Relaxed structures: Cr7Ge

Biaxial strain was applied to Cr7Ge in the (001) plane. Positive strain is tensile. The atoms and the rest of the lattice relaxed, so that the only stress is the imposed one.

Cr7Ge (Pm-3), relaxed in GAM (VASP):
{"group": "Pm-3", "cell": {"a": 4.543}, "sites": [["Cr", "1a", 0, 0, 0], ["Cr", "6f", 0, 0.5, 0.2488], ["Ge", "1b", 0.5, 0.5, 0.5]]}

Cr7Ge (Pm-3), relaxed in optB86b-vdW (VASP):
{"group": "Pm-3", "cell": {"a": 4.534}, "sites": [["Cr", "1a", 0, 0, 0], ["Cr", "6f", 0, 0.5, 0.2444], ["Ge", "1b", 0.5, 0.5, 0.5]]}

Cr7Ge (Pm-3), relaxed in r2SCAN+SOC (our DFT code):
{"group": "Pm-3", "cell": {"a": 4.534}, "sites": [["Cr", "1a", 0, 0, 0], ["Cr", "6f", 0, 0.5, 0.2463], ["Ge", "1b", 0.5, 0.5, 0.5]]}

Cr7Ge (Pm-3), -1% biaxial strain in the (001) plane, relaxed in r2SCAN (our DFT code):
{"group": "Pmmm", "cell": {"a": 4.489, "b": 4.489, "c": 4.56}, "sites": [["Cr", "1a", 0, 0, 0], ["Cr", "2j", 0.2466, 0, 0.5], ["Cr", "2o", 0.5, 0.2477, 0], ["Cr", "2r", 0, 0.5, 0.2466], ["Ge", "1h", 0.5, 0.5, 0.5]]}

Cr7Ge (Pm-3), -1% biaxial strain in the (001) plane, relaxed in PBEsol (our DFT code):
{"group": "Pmmm", "cell": {"a": 4.469, "b": 4.469, "c": 4.541}, "sites": [["Cr", "1a", 0, 0, 0], ["Cr", "2j", 0.2477, 0, 0.5], ["Cr", "2o", 0.5, 0.2487, 0], ["Cr", "2r", 0, 0.5, 0.2476], ["Ge", "1h", 0.5, 0.5, 0.5]]}

Cr7Ge (Pm-3), -1% biaxial strain in the (001) plane, relaxed in HISS (our DFT code):
{"group": "Pmmm", "cell": {"a": 4.439, "b": 4.439, "c": 4.503}, "sites": [["Cr", "1a", 0, 0, 0], ["Cr", "2j", 0.2436, 0, 0.5], ["Cr", "2o", 0.5, 0.2441, 0], ["Cr", "2r", 0, 0.5, 0.2423], ["Ge", "1h", 0.5, 0.5, 0.5]]}

Cr7Ge (Pm-3), -0.5% biaxial strain in the (001) plane, relaxed in r2SCAN (our DFT code):
{"group": "Pmmm", "cell": {"a": 4.512, "b": 4.512, "c": 4.547}, "sites": [["Cr", "1a", 0, 0, 0], ["Cr", "2j", 0.2465, 0, 0.5], ["Cr", "2o", 0.5, 0.2471, 0], ["Cr", "2r", 0, 0.5, 0.2466], ["Ge", "1h", 0.5, 0.5, 0.5]]}

Cr7Ge (Pm-3), -0.5% biaxial strain in the (001) plane, relaxed in PBEsol (our DFT code):
{"group": "Pmmm", "cell": {"a": 4.491, "b": 4.491, "c": 4.527}, "sites": [["Cr", "1a", 0, 0, 0], ["Cr", "2j", 0.2478, 0, 0.5], ["Cr", "2o", 0.5, 0.2483, 0], ["Cr", "2r", 0, 0.5, 0.2477], ["Ge", "1h", 0.5, 0.5, 0.5]]}

Cr7Ge (Pm-3), -0.5% biaxial strain in the (001) plane, relaxed in HISS (our DFT code):
{"group": "Pmmm", "cell": {"a": 4.462, "b": 4.462, "c": 4.493}, "sites": [["Cr", "1a", 0, 0, 0], ["Cr", "2j", 0.2433, 0, 0.5], ["Cr", "2o", 0.5, 0.2435, 0], ["Cr", "2r", 0, 0.5, 0.2426], ["Ge", "1h", 0.5, 0.5, 0.5]]}

Cr7Ge (Pm-3), +0.5% biaxial strain in the (001) plane, relaxed in r2SCAN (our DFT code):
{"group": "Pmmm", "cell": {"a": 4.522, "b": 4.557, "c": 4.557}, "sites": [["Cr", "1a", 0, 0, 0], ["Cr", "2j", 0.2464, 0, 0.5], ["Cr", "2o", 0.5, 0.2464, 0], ["Cr", "2r", 0, 0.5, 0.2458], ["Ge", "1h", 0.5, 0.5, 0.5]]}

Cr7Ge (Pm-3), +0.5% biaxial strain in the (001) plane, relaxed in PBEsol (our DFT code):
{"group": "Pmmm", "cell": {"a": 4.5, "b": 4.536, "c": 4.536}, "sites": [["Cr", "1a", 0, 0, 0], ["Cr", "2j", 0.248, 0, 0.5], ["Cr", "2o", 0.5, 0.2479, 0], ["Cr", "2r", 0, 0.5, 0.2474], ["Ge", "1h", 0.5, 0.5, 0.5]]}

Cr7Ge (Pm-3), +0.5% biaxial strain in the (001) plane, relaxed in HISS (our DFT code):
{"group": "Pmmm", "cell": {"a": 4.475, "b": 4.507, "c": 4.507}, "sites": [["Cr", "1a", 0, 0, 0], ["Cr", "2j", 0.2431, 0, 0.5], ["Cr", "2o", 0.5, 0.2425, 0], ["Cr", "2r", 0, 0.5, 0.2422], ["Ge", "1h", 0.5, 0.5, 0.5]]}

Cr7Ge (Pm-3), +1% biaxial strain in the (001) plane, relaxed in r2SCAN (our DFT code):
{"group": "Pmmm", "cell": {"a": 4.509, "b": 4.58, "c": 4.58}, "sites": [["Cr", "1a", 0, 0, 0], ["Cr", "2j", 0.2463, 0, 0.5], ["Cr", "2o", 0.5, 0.2464, 0], ["Cr", "2r", 0, 0.5, 0.2451], ["Ge", "1h", 0.5, 0.5, 0.5]]}

Cr7Ge (Pm-3), +1% biaxial strain in the (001) plane, relaxed in PBEsol (our DFT code):
{"group": "Pmmm", "cell": {"a": 4.487, "b": 4.559, "c": 4.559}, "sites": [["Cr", "1a", 0, 0, 0], ["Cr", "2j", 0.2481, 0, 0.5], ["Cr", "2o", 0.5, 0.2479, 0], ["Cr", "2r", 0, 0.5, 0.2469], ["Ge", "1h", 0.5, 0.5, 0.5]]}

Cr7Ge (Pm-3), +1% biaxial strain in the (001) plane, relaxed in GAM (VASP):
{"group": "Pmmm", "cell": {"a": 4.524, "b": 4.589, "c": 4.589}, "sites": [["Cr", "1a", 0, 0, 0], ["Cr", "2j", 0.2491, 0, 0.5], ["Cr", "2o", 0.5, 0.2489, 0], ["Cr", "2r", 0, 0.5, 0.2482], ["Ge", "1h", 0.5, 0.5, 0.5]]}

Cr7Ge (Pm-3), +1% biaxial strain in the (001) plane, relaxed in optB86b-vdW (VASP):
{"group": "Pmmm", "cell": {"a": 4.505, "b": 4.579, "c": 4.579}, "sites": [["Cr", "1a", 0, 0, 0], ["Cr", "2j", 0.2441, 0, 0.5], ["Cr", "2o", 0.5, 0.2446, 0], ["Cr", "2r", 0, 0.5, 0.2425], ["Ge", "1h", 0.5, 0.5, 0.5]]}

Cr7Ge (Pm-3), +1% biaxial strain in the (001) plane, relaxed in r2SCAN+SOC (our DFT code):
{"group": "Pmmm", "cell": {"a": 4.509, "b": 4.58, "c": 4.58}, "sites": [["Cr", "1a", 0, 0, 0], ["Cr", "2j", 0.2463, 0, 0.5], ["Cr", "2o", 0.5, 0.2463, 0], ["Cr", "2r", 0, 0.5, 0.2449], ["Ge", "1h", 0.5, 0.5, 0.5]]}

Cr7Ge (Pm-3), +1% biaxial strain in the (001) plane, relaxed in HISS (our DFT code):
{"group": "Pmmm", "cell": {"a": 4.466, "b": 4.529, "c": 4.529}, "sites": [["Cr", "1a", 0, 0, 0], ["Cr", "2j", 0.2434, 0, 0.5], ["Cr", "2o", 0.5, 0.242, 0], ["Cr", "2r", 0, 0.5, 0.2415], ["Ge", "1h", 0.5, 0.5, 0.5]]}

Cr7Ge (Pm-3), +1% biaxial strain in the (001) plane, relaxed in HSE06 (our DFT code):
{"group": "Pmmm", "cell": {"a": 4.484, "b": 4.55, "c": 4.55}, "sites": [["Cr", "1a", 0, 0, 0], ["Cr", "2j", 0.2433, 0, 0.5], ["Cr", "2o", 0.5, 0.2421, 0], ["Cr", "2r", 0, 0.5, 0.2415], ["Ge", "1h", 0.5, 0.5, 0.5]]}

Cr7Ge (Pm-3), +1% biaxial strain in the (001) plane, other dimensions held, relaxed in r2SCAN (our DFT code):
{"group": "Pmmm", "cell": {"a": 4.534, "b": 4.58, "c": 4.58}, "sites": [["Cr", "1a", 0, 0, 0], ["Cr", "2j", 0.2459, 0, 0.5], ["Cr", "2o", 0.5, 0.246, 0], ["Cr", "2r", 0, 0.5, 0.2451], ["Ge", "1h", 0.5, 0.5, 0.5]]}

Cr7Ge (Pm-3), +1% biaxial strain in the (001) plane, other dimensions held, relaxed in PBEsol (our DFT code):
{"group": "Pmmm", "cell": {"a": 4.514, "b": 4.559, "c": 4.559}, "sites": [["Cr", "1a", 0, 0, 0], ["Cr", "2j", 0.2478, 0, 0.5], ["Cr", "2o", 0.5, 0.2477, 0], ["Cr", "2r", 0, 0.5, 0.2471], ["Ge", "1h", 0.5, 0.5, 0.5]]}

Cr7Ge (Pm-3), +1% biaxial strain in the (001) plane, other dimensions held, relaxed in HISS (our DFT code):
{"group": "Pmmm", "cell": {"a": 4.484, "b": 4.529, "c": 4.529}, "sites": [["Cr", "1a", 0, 0, 0], ["Cr", "2j", 0.243, 0, 0.5], ["Cr", "2o", 0.5, 0.242, 0], ["Cr", "2r", 0, 0.5, 0.2416], ["Ge", "1h", 0.5, 0.5, 0.5]]}
